Relaxed structures from a DFT study of these cases:
- the reaction O-H* + MoO2Cl2 → O-MoO2Cl* + HCl at a full inhibitor layer of butylphosphonic acid (bound by BuPO3H2 + OH* → PC4H10O3* + H2O; 3.4 per nm²), less one molecule per cell, on amorphous SiO2 with 4.1 OH per nm²
- MoO2Cl2 adsorbed on a full inhibitor layer of butylphosphonic acid (bound by BuPO3H2 + OH* → PC4H10O3* + H2O; 3.4 per nm²), less one molecule per cell, on amorphous SiO2 with 4.1 OH per nm²
- the reaction [C4H9O3P]H* + MoO2Cl2 → [C4H9O3P]MoO2Cl* + HCl at a full inhibitor layer of butylphosphonic acid (bound by BuPO3H2 + OH* → PC4H10O3* + H2O; 3.4 per nm²), less one molecule per cell, on amorphous SiO2 with 4.1 OH per nm²
- the reaction O-H* + MoO2Cl2 → O-MoO2Cl* + HCl at a full inhibitor layer of butylphosphonic acid (bound by BuPO3H2 + OH* → PC4H10O3* + H2O; 3.4 per nm²) on amorphous SiO2 with 4.1 OH per nm²
- the reaction [C4H9O3P]H* + MoO2Cl2 → [C4H9O3P]MoO2Cl* + HCl at a full inhibitor layer of butylphosphonic acid (bound by BuPO3H2 + OH* → PC4H10O3* + H2O; 3.4 per nm²) on amorphous SiO2 with 4.1 OH per nm²
- MoO2Cl2 adsorbed on a full inhibitor layer of butylphosphonic acid (bound by BuPO3H2 + OH* → PC4H10O3* + H2O; 3.4 per nm²) on amorphous SiO2 with 4.1 OH per nm²

They can include metastable forms and reference structures, such as a clean host or a free molecule. Learned potentials proposed many of the starting structures, and made any amorphous part.

A slab (C20H57O70P5Si29), relaxed in r2SCAN+rVV10 with the first 34 atoms held:
181
Lattice="12.0481 0 0 -0.1842 12.0409 0 0 0 30" pbc="T T F"
H 6.495 8.504 6
H 1.397 2.37 6.221
H 5.891 4.253 6.189
H 11.44 11.547 6.236
O 0.269 11.591 6.618
O 0.771 2.226 6.933
O 8.161 3.645 7.092
H 10.633 4.226 7.212
Si 6.606 3.958 7.436
Si 6.571 8.685 7.449
Si 0.771 0.764 7.654
O 7.192 10.182 7.744
H 2.94 4.14 7.884
Si 9.444 3.98 8.027
O 5.941 2.668 8.148
O 7.549 7.546 8.092
O 5.076 8.57 8.086
O 2.237 0.405 8.21
O 6.488 5.182 8.481
O 9.145 0.083 8.704
O 11.695 0.874 8.784
O 9.067 5.368 8.81
O 3.884 10.753 8.875
O 9.703 2.679 8.951
Si 7.654 6.183 8.968
Si 7.948 10.878 9.001
Si 3.326 0.06 9.346
Si 10.2 1.178 9.301
Si 4.285 9.267 9.312
O 8.806 9.659 9.647
O 2.968 8.441 9.835
O 6.863 11.426 10.101
O 5.329 9.28 10.562
O 2.308 11.819 10.685
Si 2.995 4.294 9.333
O 2.967 5.888 9.484
O 4.465 1.17 9.661
Si 5.358 2.522 9.666
O 4.371 3.754 9.989
O 1.791 3.582 10.159
O 7.307 6.477 10.508
Si 2.838 7.031 10.586
O 6.513 2.639 10.808
O 10.334 1.097 10.901
Si 9.218 9.49 11.207
O 1.403 6.82 11.323
O 10.699 10.044 11.447
O 11.725 3.266 11.574
O 4.141 7.029 11.569
Si 1.291 3.306 11.679
O 9.052 7.974 11.718
Si 7.114 11.475 11.717
O 9.022 3.166 11.777
Si 10.436 2.355 11.932
Si 7.721 7.072 11.94
Si 5.009 8.379 11.917
Si 7.583 2.442 12.014
Si 2.025 0.296 12.136
O 7.918 0.867 12.056
O 8.199 10.363 12.095
O 1.99 1.931 12.229
O 0.339 11.842 12.348
O 6.461 7.956 12.507
O 1.697 4.583 12.642
Si 1.134 6.115 12.765
Si 11.434 10.623 12.762
O 5.901 11.256 12.778
O 8.149 5.883 12.929
O 4.017 9.211 12.892
H 4.626 5.097 13.234
O 2.772 11.592 13.243
O 0.271 9.361 13.26
O 10.719 1.788 13.397
O 11.658 6.105 13.353
O 7.053 2.779 13.512
O 5.433 5.534 13.53
O 1.877 7.156 13.788
O 10.399 11.237 13.849
Si 3.365 10.25 13.952
Si 1.087 8.492 14.348
Si 5.928 11.319 14.421
Si 10.27 0.674 14.474
Si 8.515 5.532 14.454
O 9.21 4.105 14.623
O 8.73 0.999 14.804
O 6.19 0.786 14.939
Si 7.379 1.891 14.858
Si 11.242 6.487 14.896
O 2.25 9.488 14.869
O 9.619 6.662 14.99
O 7.147 10.403 14.985
O 4.54 10.697 14.954
P 5.563 5.582 15.112
H 3.867 7.15 15.228
O 7.126 5.715 15.316
O -0.056 7.877 15.335
H 5.437 7.958 15.312
H 1.775 0.184 15.47
H 9.504 3.958 15.586
O 4.91 4.42 15.739
C 4.858 7.114 15.694
O 11.204 0.959 15.76
H 8.694 7.983 15.796
O 11.791 5.324 15.886
O 7.313 2.787 16.196
O 7.927 8.4 16.233
H 1.933 1.713 16.333
P 7.929 9.975 16.3
O 9.288 10.562 16.32
C 1.724 0.645 16.461
H 4.885 3.223 16.802
H 3.736 0.132 16.949
P 0.026 0.537 17.009
H 10.678 10.781 17.001
O 9.929 4.081 17.061
C 4.718 7.148 17.221
H 2.683 7.82 17.185
P 11.257 4.718 17.279
O 11.605 11.067 17.267
C 2.75 0.007 17.406
O 5.143 2.502 17.436
H 3.838 9.119 17.361
H 2.376 10.971 17.464
H 4.483 6.142 17.585
H 5.942 9.881 17.587
P 6.702 2.546 17.667
H 5.678 7.429 17.668
C 3.619 8.097 17.686
C 6.93 10.336 17.717
O 0.334 3.794 17.766
H 6.883 4.903 17.79
H 6.808 11.426 17.771
H 0.056 2.778 17.96
H 10.449 6.832 17.954
O 11.782 1.44 18.156
O 7.195 1.332 18.329
H 0.109 6.639 18.345
C 11.185 6.135 18.374
C 7.084 4.089 18.493
H 2.873 1.69 18.735
H 8.162 4.085 18.665
C 2.787 0.601 18.81
H 7.714 8.736 18.951
C 7.626 9.829 18.988
H 8.646 10.227 19.016
H 4.91 0.306 19.128
C 3.419 8.048 19.193
H 1.847 0.399 19.33
H 3.15 7.038 19.516
H 2.627 8.727 19.513
C 3.961 0.047 19.604
H 5.223 4.224 19.581
H 6.379 6.436 19.723
H 4.333 8.326 19.724
H 3.719 10.998 19.674
C 6.297 4.289 19.787
H 9.888 5.166 19.802
C 10.806 5.764 19.808
H 11.586 5.127 20.234
H 5.868 9.884 20.227
H 9.8 7.61 20.258
C 6.902 10.243 20.262
H 6.848 11.334 20.299
C 6.604 5.635 20.437
H 6.526 3.479 20.488
H 3.981 0.442 20.622
H 7.679 5.703 20.636
H 11.508 7.614 20.65
C 10.603 6.997 20.683
H 4.746 5.825 21.534
H 7.652 8.603 21.469
C 7.598 9.696 21.5
H 8.621 10.074 21.571
C 5.822 5.858 21.723
C 10.275 6.641 22.126
H 9.362 6.044 22.187
H 6.05 6.827 22.171
H 7.073 9.978 22.414
H 6.051 5.086 22.46
H 11.08 6.058 22.577
H 10.127 7.536 22.733

A slab (C20H57O70P5Si29), relaxed in r2SCAN+rVV10 with the first 34 atoms held:
181
Lattice="12.0481 0 0 -0.1842 12.0409 0 0 0 30" pbc="T T F"
H 6.495 8.504 6
H 1.397 2.37 6.221
H 5.891 4.253 6.189
H 11.44 11.547 6.236
O 0.269 11.591 6.618
O 0.771 2.226 6.933
O 8.161 3.645 7.092
H 10.633 4.226 7.212
Si 6.606 3.958 7.436
Si 6.571 8.685 7.449
Si 0.771 0.764 7.654
O 7.192 10.182 7.744
H 2.94 4.14 7.884
Si 9.444 3.98 8.027
O 5.941 2.668 8.148
O 7.549 7.546 8.092
O 5.076 8.57 8.086
O 2.237 0.405 8.21
O 6.488 5.182 8.481
O 9.145 0.083 8.704
O 11.695 0.874 8.784
O 9.067 5.368 8.81
O 3.884 10.753 8.875
O 9.703 2.679 8.951
Si 7.654 6.183 8.968
Si 7.948 10.878 9.001
Si 3.326 0.06 9.346
Si 10.2 1.178 9.301
Si 4.285 9.267 9.312
O 8.806 9.659 9.647
O 2.968 8.441 9.835
O 6.863 11.426 10.101
O 5.329 9.28 10.562
O 2.308 11.819 10.685
Si 2.962 4.292 9.343
O 2.947 5.886 9.513
O 4.475 1.162 9.663
Si 5.346 2.529 9.659
O 4.338 3.739 9.983
O 1.747 3.601 10.173
O 7.326 6.462 10.523
Si 2.845 7.038 10.608
O 6.527 2.686 10.77
O 10.274 1.035 10.896
Si 9.26 9.501 11.197
O 1.419 6.85 11.376
O 10.764 9.989 11.431
O 11.715 3.146 11.64
O 4.145 7.041 11.594
Si 1.272 3.284 11.699
O 9.029 7.996 11.738
Si 7.133 11.472 11.707
O 9.043 3.133 11.794
Si 7.675 7.126 11.942
Si 4.971 8.421 11.925
Si 10.414 2.238 11.989
Si 7.565 2.498 12
Si 2.041 0.311 12.144
O 7.773 0.901 12.136
O 8.307 10.452 12.077
O 2.038 1.941 12.224
O 0.347 11.866 12.326
O 6.439 8.038 12.485
O 1.63 4.575 12.662
Si 11.467 10.632 12.744
Si 1.135 6.114 12.795
O 3.913 9.278 12.805
O 5.955 11.067 12.753
O 7.948 6.001 13.074
O 0.375 9.391 13.221
O 2.773 11.636 13.289
O 10.599 1.616 13.422
O 11.655 6.18 13.377
O 7.039 2.958 13.474
O 10.419 11.172 13.843
O 1.911 7.128 13.852
Si 3.376 10.282 13.951
Si 1.141 8.522 14.332
Si 5.961 11.298 14.368
H 3.745 6.939 14.468
O 4.679 7.214 14.529
Si 10.198 0.563 14.658
O 6.154 0.817 14.651
Si 8.215 6.148 14.659
Si 7.271 1.978 14.761
O 9.592 7.035 14.832
O 8.715 1.324 14.885
Si 11.172 6.644 14.872
O 2.305 9.485 14.906
O 4.613 10.635 14.932
O 7.248 10.55 15.085
O 6.991 7.04 15.311
O -0.026 7.969 15.33
O 8.461 4.791 15.452
O 11.457 1.052 15.612
H 9.195 8.595 15.636
P 5.513 6.743 15.783
H 7.734 4.291 15.862
O 11.396 5.485 15.964
O 9.439 11.483 16.018
O 6.876 2.778 16.149
H 4.441 3.863 16.24
O 5.287 5.338 16.173
P 8.297 10.538 16.258
O 8.803 9.071 16.394
O 4.362 2.907 16.466
O 1.464 4.187 16.485
H 0.694 10.843 16.524
H 1.616 2.607 16.569
O 1.58 1.604 16.677
H 5.592 8.876 16.788
P 0.171 1.016 16.974
P 0.345 4.949 17.099
C 5.172 7.914 17.092
H 4.085 8.054 17.083
P 5.666 2.387 17.161
H 1.454 7.034 17.243
C 0.291 11.348 17.408
O 5.602 0.949 17.462
H 2.868 10.257 17.563
H 11.354 10.917 17.599
H 2.978 12.001 17.646
H 6.892 11.762 17.672
C 7.523 10.874 17.806
O 11.458 1.738 18.047
H 7.359 6.27 17.995
C 0.893 6.426 17.958
H 6.846 10.046 18.036
H 11.467 3.133 18.062
O 11.49 4.199 18.093
H 0.004 7.004 18.233
H 7.717 7.966 18.171
C 2.707 11.117 18.226
H 5.989 4.432 18.342
C 5.639 7.478 18.485
C 5.974 3.376 18.62
C 7.126 7.154 18.599
C 1.231 11.17 18.611
H 9.204 11.911 18.678
H 5.052 6.606 18.793
H 2.642 5.58 18.898
C 8.532 11.088 18.939
H 6.965 3.109 19.003
H 0.962 10.243 19.129
H 9.155 10.195 19.07
H 4.667 11.006 19.139
H 3.904 3.327 19.226
C 1.744 6.136 19.193
H 2.707 8.059 19.217
H 5.385 8.279 19.189
H 1.065 11.978 19.331
C 3.618 11.015 19.44
C 4.883 3.082 19.655
H 4.863 2.007 19.857
H 1.187 5.488 19.878
C 2.136 7.425 19.907
C 7.555 6.912 20.039
H 3.411 10.116 20.029
H 7.355 0.238 20.092
H 8.619 6.675 20.099
H 1.226 7.988 20.144
H 3.479 11.877 20.099
C 7.819 11.409 20.248
H 7.006 6.078 20.483
H 7.154 10.579 20.514
H 5.119 4.918 20.741
H 7.37 7.795 20.656
C 5.071 3.845 20.957
H 3.871 6.673 20.972
H 9.64 0.476 21.133
C 2.934 7.194 21.18
H 6.038 3.58 21.4
C 8.801 11.678 21.38
H 2.981 3.856 21.522
H 9.435 10.807 21.562
H 3.182 8.136 21.672
C 3.947 3.574 21.947
H 2.369 6.584 21.89
H 3.898 2.512 22.199
H 8.284 11.913 22.311
H 4.082 4.134 22.874

A slab (C20Cl2H57MoO72P5Si29), relaxed in r2SCAN+rVV10 with the first 34 atoms held:
186
Lattice="12.0481 0 0 -0.1842 12.0409 0 0 0 30" pbc="T T F"
H 6.495 8.504 6
H 1.397 2.37 6.221
H 5.891 4.253 6.189
H 11.44 11.547 6.236
O 0.269 11.591 6.618
O 0.771 2.226 6.933
O 8.161 3.645 7.092
H 10.633 4.226 7.212
Si 6.606 3.958 7.436
Si 6.571 8.685 7.449
Si 0.771 0.764 7.654
O 7.192 10.182 7.744
H 2.94 4.14 7.884
Si 9.444 3.98 8.027
O 5.941 2.668 8.148
O 7.549 7.546 8.092
O 5.076 8.57 8.086
O 2.237 0.405 8.21
O 6.488 5.182 8.481
O 9.145 0.083 8.704
O 11.695 0.874 8.784
O 9.067 5.368 8.81
O 3.884 10.753 8.875
O 9.703 2.679 8.951
Si 7.654 6.183 8.968
Si 7.948 10.878 9.001
Si 3.326 0.06 9.346
Si 10.2 1.178 9.301
Si 4.285 9.267 9.312
O 8.806 9.659 9.647
O 2.968 8.441 9.835
O 6.863 11.426 10.101
O 5.329 9.28 10.562
O 2.308 11.819 10.685
Si 2.984 4.311 9.327
O 3.024 5.905 9.442
O 4.471 1.16 9.657
Si 5.339 2.523 9.658
O 4.338 3.734 9.985
O 1.75 3.674 10.167
O 7.339 6.425 10.536
Si 2.874 7.025 10.562
O 6.481 2.656 10.811
O 10.261 1.064 10.91
O 1.416 6.835 11.244
Si 9.225 9.468 11.21
O 11.677 3.206 11.53
O 10.707 10.025 11.471
O 4.151 7.022 11.569
O 8.979 3.168 11.724
Si 1.236 3.34 11.67
O 9.01 7.961 11.748
Si 7.118 11.447 11.705
Si 10.376 2.341 11.915
Si 4.966 8.409 11.92
Si 7.54 2.473 12.016
Si 7.665 7.064 11.98
Si 1.997 0.343 12.12
O 8.283 10.427 12.087
O 7.776 0.876 12.15
O 1.988 1.983 12.191
O 0.272 11.964 12.291
O 6.436 8.016 12.474
O 1.49 4.632 12.659
Si 1.024 6.191 12.67
O 3.849 9.285 12.721
Si 11.399 10.732 12.749
O 5.921 10.985 12.694
O 7.886 5.918 13.12
O 11.51 6.44 13.078
O 0.336 9.542 13.247
O 2.686 11.636 13.281
O 10.553 1.88 13.437
O 7.116 2.917 13.533
O 1.803 7.173 13.747
Si 3.32 10.264 13.893
O 10.358 11.352 13.851
H 3.671 7.006 14.228
O 4.621 7.21 14.31
Si 1.071 8.562 14.287
Si 5.931 11.18 14.315
O 6.144 0.714 14.497
Si 10.184 0.761 14.541
Si 11.043 6.772 14.619
Si 8.157 6.105 14.726
O 9.478 7.097 14.726
Si 7.208 1.872 14.778
O 2.287 9.445 14.864
O 4.558 10.579 14.872
O 8.661 1.167 15.002
O 7.183 10.443 15.06
O 11.915 8.018 15.233
O 6.829 6.907 15.303
O 11.558 5.442 15.399
O 4.146 2.896 15.619
H 4.344 3.878 15.579
P 5.311 6.669 15.634
O 8.513 4.896 15.724
O 11.198 1.051 15.78
O 4.948 5.265 15.909
H 0.154 10.661 16.044
H 1.581 11.716 16.145
O 6.596 2.505 16.182
O 9.324 10.783 16.38
P 7.902 10.355 16.479
O 0.98 3.879 16.64
H 3.754 8.08 16.556
P 5.012 2.22 16.724
C 0.74 11.302 16.71
P 11.933 4.919 16.835
O 4.717 0.796 16.903
C 4.748 7.796 16.917
H 5.343 8.708 16.862
O 7.72 8.883 16.937
H 8.49 8.27 17.039
P 11.899 0.624 17.131
H 0.805 2.911 17.11
H 7.095 0.274 17.318
H 7.598 2.524 17.288
H 1.387 6.707 17.259
O 10.667 4.366 17.448
O 9.322 6.911 17.442
H 1.83 9.658 17.536
H 5.877 10.94 17.532
C 6.915 11.273 17.632
H 10.011 11.517 17.566
O 0.57 1.778 17.737
Mo 8.802 5.303 17.716
C 0.531 6.279 17.791
H 11.805 7.051 17.834
C 1.237 10.497 17.919
H 4.99 4.21 18.008
O 7.143 5.391 18.009
O 10.799 0.089 18.093
C 4.977 3.148 18.249
Cl 8.55 2.557 18.253
H 4.774 6.164 18.349
C 4.661 7.249 18.352
H 0.376 10.061 18.438
H 2.925 11.747 18.353
H 2.84 2.974 18.572
H 3.654 7.446 18.735
H 5.904 2.936 18.79
H 6.681 7.719 18.918
C 2.082 11.306 18.896
C 3.771 2.753 19.103
C 7.38 11.16 19.086
H 1.88 5.295 19.158
C 0.923 5.823 19.203
H 8.352 11.645 19.21
H 1.679 0.105 19.28
H 3.78 1.671 19.258
C 5.673 7.856 19.314
H 5.505 8.939 19.369
H 7.508 10.107 19.356
H 0.184 5.111 19.583
H 3.218 9.645 19.72
H 6.452 0.826 19.766
H 1.706 7.747 19.759
H 5.38 11.361 19.841
Cl 9.39 5.237 19.984
C 6.364 11.807 20.023
C 2.584 10.469 20.063
C 1.01 7.003 20.161
H 0.03 7.492 20.202
H 3.762 4.541 20.304
C 3.779 3.455 20.454
H 1.754 10.034 20.626
H 5.798 6.172 20.662
C 5.576 7.241 20.701
H 1.653 3.244 20.832
H 3.174 11.07 20.758
H 4.724 3.239 20.966
H 4.573 7.365 21.119
C 2.605 3.024 21.322
H 6.286 7.7 21.392
H 2.636 1.947 21.505
H 2.424 6.115 21.545
C 6.744 11.657 21.488
C 1.44 6.59 21.56
H 7.896 0.078 21.693
H 6.813 10.603 21.767
H 0.734 5.874 21.988
H 6.19 0.086 22.14
H 1.495 7.45 22.23
H 2.611 3.529 22.289

A slab (C20ClH56MoO72P5Si29), relaxed in r2SCAN+rVV10 with the first 34 atoms held:
184
Lattice="12.0481 0 0 -0.1842 12.0409 0 0 0 30" pbc="T T F"
H 6.495 8.504 6
H 1.397 2.37 6.221
H 5.891 4.253 6.189
H 11.44 11.547 6.236
O 0.269 11.591 6.618
O 0.771 2.226 6.933
O 8.161 3.645 7.092
H 10.633 4.226 7.212
Si 6.606 3.958 7.436
Si 6.571 8.685 7.449
Si 0.771 0.764 7.654
O 7.192 10.182 7.744
H 2.94 4.14 7.884
Si 9.444 3.98 8.027
O 5.941 2.668 8.148
O 7.549 7.546 8.092
O 5.076 8.57 8.086
O 2.237 0.405 8.21
O 6.488 5.182 8.481
O 9.145 0.083 8.704
O 11.695 0.874 8.784
O 9.067 5.368 8.81
O 3.884 10.753 8.875
O 9.703 2.679 8.951
Si 7.654 6.183 8.968
Si 7.948 10.878 9.001
Si 3.326 0.06 9.346
Si 10.2 1.178 9.301
Si 4.285 9.267 9.312
O 8.806 9.659 9.647
O 2.968 8.441 9.835
O 6.863 11.426 10.101
O 5.329 9.28 10.562
O 2.308 11.819 10.685
Si 2.991 4.308 9.327
O 3.017 5.902 9.446
O 4.47 1.162 9.658
Si 5.347 2.522 9.668
O 4.349 3.74 9.983
O 1.76 3.66 10.163
O 7.317 6.444 10.52
Si 2.866 7.026 10.563
O 6.471 2.645 10.845
O 10.262 1.063 10.91
O 1.405 6.836 11.244
Si 9.238 9.469 11.202
O 11.669 3.215 11.499
O 10.723 10.013 11.457
O 4.147 7.025 11.567
O 8.97 3.159 11.74
Si 1.227 3.333 11.66
O 9.019 7.96 11.732
Si 7.12 11.435 11.714
Si 10.376 2.346 11.906
Si 7.661 7.087 11.949
Si 4.961 8.412 11.921
Si 1.998 0.335 12.124
Si 7.536 2.454 12.054
O 8.294 10.418 12.083
O 7.786 0.86 12.154
O 1.969 1.975 12.192
O 0.282 11.934 12.293
O 6.437 8.023 12.471
O 1.476 4.625 12.649
Si 1.008 6.183 12.666
O 3.847 9.294 12.718
Si 11.4 10.711 12.748
O 5.951 10.966 12.737
O 7.903 5.92 13.056
O 11.494 6.426 13.086
O 0.297 9.507 13.283
O 2.686 11.632 13.287
O 10.596 1.891 13.425
O 7.148 2.874 13.587
O 1.793 7.156 13.744
O 10.352 11.346 13.828
Si 3.321 10.26 13.901
H 3.633 6.999 14.156
O 4.582 7.202 14.259
Si 1.058 8.534 14.309
Si 5.96 11.147 14.367
Si 10.241 0.763 14.522
O 6.242 0.67 14.569
Si 11.027 6.719 14.635
Si 8.113 6.086 14.655
O 9.455 7.037 14.79
Si 7.279 1.854 14.865
O 2.28 9.428 14.86
O 4.555 10.576 14.884
O 8.743 1.147 15.038
O 7.166 10.341 15.134
O 6.771 6.82 15.246
O 11.917 7.949 15.26
O 11.491 5.358 15.381
H 4.381 3.682 15.65
O 8.418 4.781 15.554
P 5.241 6.592 15.567
O 11.295 0.997 15.737
O 4.255 2.7 15.755
O 4.835 5.193 15.782
H 0.004 10.517 16.122
H 1.483 11.503 16.146
O 6.733 2.482 16.28
O 9.4 10.576 16.364
H 3.757 8.08 16.497
P 7.967 10.204 16.499
O 0.871 3.738 16.558
P 5.215 2.109 16.843
P 11.741 4.685 16.783
C 0.643 11.146 16.751
C 4.716 7.71 16.875
H 5.377 8.577 16.874
O 7.773 8.693 16.88
O 4.999 0.67 17.042
P 11.891 0.545 17.131
H 0.796 2.804 17.073
O 10.469 4.003 17.212
H 8.55 8.18 17.158
H 7.409 0.144 17.506
Mo 8.506 4.884 17.504
H 1.157 6.382 17.469
H 9.974 11.472 17.506
H 1.643 9.453 17.587
H 6.036 10.929 17.657
C 7.108 11.125 17.746
O 0.618 1.647 17.757
O 6.871 5.214 17.752
O 9.205 6.403 17.825
H 11.534 6.8 17.848
C 0.22 5.992 17.884
O 10.696 0.106 18.031
C 1.146 10.356 17.963
H 4.881 4.078 18.116
H 4.555 6.03 18.234
H 2.943 11.506 18.238
C 4.544 7.12 18.283
C 5.033 3.029 18.365
H 2.953 2.447 18.557
H 0.288 10.012 18.552
H 3.551 7.395 18.653
H 5.967 2.963 18.931
H 6.585 7.401 18.892
C 2.116 11.129 18.851
C 3.862 2.46 19.168
C 7.593 10.849 19.171
Cl 8.63 3.448 19.319
C 0.423 5.518 19.323
C 5.585 7.595 19.287
H 8.644 11.131 19.283
H 1.616 12.012 19.257
H 4.071 1.415 19.413
H 1.218 4.765 19.353
H 5.498 8.683 19.4
H 7.523 9.778 19.388
H 3.211 9.414 19.614
H 11.562 5.025 19.682
H 1.639 7.218 19.833
H 7.025 0.659 19.957
C 2.65 10.274 19.991
H 5.699 11.373 20.038
H 3.378 4.285 20.204
C 0.773 6.684 20.242
H -0.055 7.402 20.232
C 6.755 11.63 20.179
C 3.599 3.239 20.45
H 5.575 5.835 20.539
C 5.418 6.912 20.635
H 1.838 9.89 20.614
H 3.32 10.846 20.637
H 1.531 2.616 20.654
H 4.411 7.068 21.034
H 4.51 3.26 21.06
C 2.45 2.631 21.245
H 6.13 7.29 21.37
H 2.678 1.598 21.52
C 7.177 11.357 21.615
H 1.935 5.584 21.7
C 1.068 6.246 21.668
H 8.222 11.631 21.773
H 7.069 10.298 21.86
H 0.221 5.704 22.095
H 2.252 3.184 22.165
H 1.277 7.102 22.312
H 6.572 11.926 22.324

A slab (C20H57O70P5Si29), relaxed in r2SCAN+rVV10 with the first 34 atoms held:
181
Lattice="12.0481 0 0 -0.1842 12.0409 0 0 0 30" pbc="T T F"
H 6.495 8.504 6
H 1.397 2.37 6.221
H 5.891 4.253 6.189
H 11.44 11.547 6.236
O 0.269 11.591 6.618
O 0.771 2.226 6.933
O 8.161 3.645 7.092
H 10.633 4.226 7.212
Si 6.606 3.958 7.436
Si 6.571 8.685 7.449
Si 0.771 0.764 7.654
O 7.192 10.182 7.744
H 2.94 4.14 7.884
Si 9.444 3.98 8.027
O 5.941 2.668 8.148
O 7.549 7.546 8.092
O 5.076 8.57 8.086
O 2.237 0.405 8.21
O 6.488 5.182 8.481
O 9.145 0.083 8.704
O 11.695 0.874 8.784
O 9.067 5.368 8.81
O 3.884 10.753 8.875
O 9.703 2.679 8.951
Si 7.654 6.183 8.968
Si 7.948 10.878 9.001
Si 3.326 0.06 9.346
Si 10.2 1.178 9.301
Si 4.285 9.267 9.312
O 8.806 9.659 9.647
O 2.968 8.441 9.835
O 6.863 11.426 10.101
O 5.329 9.28 10.562
O 2.308 11.819 10.685
Si 2.988 4.304 9.335
O 2.982 5.898 9.489
O 4.471 1.165 9.663
Si 5.348 2.526 9.658
O 4.36 3.749 9.984
O 1.777 3.612 10.161
O 7.305 6.476 10.512
Si 2.84 7.034 10.598
O 6.517 2.666 10.79
O 10.323 1.085 10.901
Si 9.205 9.484 11.212
O 1.408 6.821 11.336
O 10.695 10.013 11.44
O 11.723 3.248 11.579
O 4.129 7.044 11.597
Si 1.287 3.321 11.683
O 9.016 7.976 11.744
Si 7.107 11.482 11.713
O 9.041 3.16 11.78
Si 10.448 2.328 11.947
Si 4.983 8.399 11.924
O 7.905 0.879 12.039
Si 7.597 2.452 11.973
Si 7.68 7.078 11.954
Si 2.011 0.318 12.123
O 8.196 10.375 12.098
O 1.997 1.948 12.214
O 0.316 11.87 12.282
O 6.418 7.948 12.53
O 1.665 4.584 12.661
Si 11.471 10.616 12.718
Si 1.147 6.123 12.783
O 5.888 11.292 12.771
O 4.002 9.262 12.882
O 8.038 5.898 12.98
O 0.382 9.388 13.165
O 2.732 11.627 13.256
O 10.732 1.741 13.404
O 11.667 6.149 13.367
O 7.043 2.803 13.48
H 5.733 4.199 13.724
O 1.896 7.163 13.806
O 10.46 11.189 13.849
Si 3.352 10.297 13.949
O 5.321 5.047 13.974
Si 1.123 8.523 14.309
Si 5.915 11.349 14.415
Si 10.281 0.61 14.475
O 9.295 4.183 14.528
Si 8.535 5.584 14.48
O 8.718 0.94 14.699
H 4.304 7.237 14.706
Si 7.417 1.872 14.798
O 6.191 0.824 14.938
Si 11.24 6.588 14.888
O 2.268 9.51 14.879
O 9.618 6.75 14.962
O 7.115 10.414 14.963
O 4.521 10.756 14.952
O -0.073 7.996 15.281
H 9.677 3.911 15.429
P 5.657 5.478 15.461
O 7.242 5.716 15.479
C 4.88 7.09 15.624
H 5.67 7.846 15.649
O 11.146 0.941 15.79
H 8.735 8.08 15.784
O 11.783 5.508 15.96
O 7.475 2.821 16.104
H 0.739 11.039 16.211
O 7.994 8.49 16.269
P 7.956 10.07 16.278
O 9.277 10.717 16.276
O 5.232 4.51 16.491
O 10.269 3.683 16.824
H 3.219 6.388 16.811
C 3.958 7.196 16.845
H 3.404 8.138 16.764
H 3.091 10.987 17.101
P 11.745 0.716 17.225
P 11.292 4.688 17.244
H 11.491 10.413 17.22
C 0.263 11.135 17.192
H 5.25 2.975 17.332
O 0.741 1.743 17.512
P 7.264 2.48 17.65
H 5.969 9.874 17.563
H 2.745 0.51 17.695
H 0.623 3.052 17.727
C 6.919 10.404 17.685
H 6.717 11.478 17.698
O 5.717 2.225 17.778
O 0.514 4.126 17.883
H 7.509 4.827 17.862
H 9.634 6.213 17.959
H 11.472 7.823 18.028
C 2.675 11.502 17.973
H 9.649 0.958 18.056
O 8.043 1.293 18.073
H 5.295 6.259 18.245
C 4.68 7.161 18.187
O 10.596 0.709 18.268
H 5.367 8.012 18.256
C 1.308 10.907 18.293
C 10.59 5.88 18.382
H 1.413 9.828 18.45
C 7.661 3.981 18.536
H 8.727 3.912 18.747
C 11.421 7.08 18.832
H 7.894 8.925 18.918
H 4.599 11.831 18.912
H 0.401 6.775 19.048
C 7.651 9.993 18.968
H 8.603 10.533 19.013
C 3.632 11.386 19.147
H 0.946 11.315 19.243
H 10.334 5.274 19.259
H 3.027 8.044 19.281
H 3.086 6.28 19.356
C 3.701 7.184 19.352
H 3.796 10.341 19.425
H 5.787 4.216 19.583
C 6.853 4.161 19.822
H 11.241 9.787 19.753
H 7.128 6.29 19.928
H 9.718 7.846 19.894
H 3.237 11.902 20.025
C 10.787 7.697 20.079
H 5.911 9.713 20.204
C 6.856 10.266 20.238
H 4.217 7.247 20.312
H 6.594 11.327 20.276
H 6.979 3.285 20.468
C 11.413 9.014 20.504
C 7.269 5.418 20.579
H 0.444 8.915 20.643
H 8.342 5.374 20.8
H 10.853 6.968 20.895
H 10.986 9.368 21.444
H 7.909 8.815 21.46
C 7.64 9.876 21.483
H 8.568 10.449 21.551
H 5.411 5.628 21.674
C 6.485 5.6 21.871
H 6.757 6.527 22.379
H 7.066 10.055 22.393
H 6.672 4.774 22.56
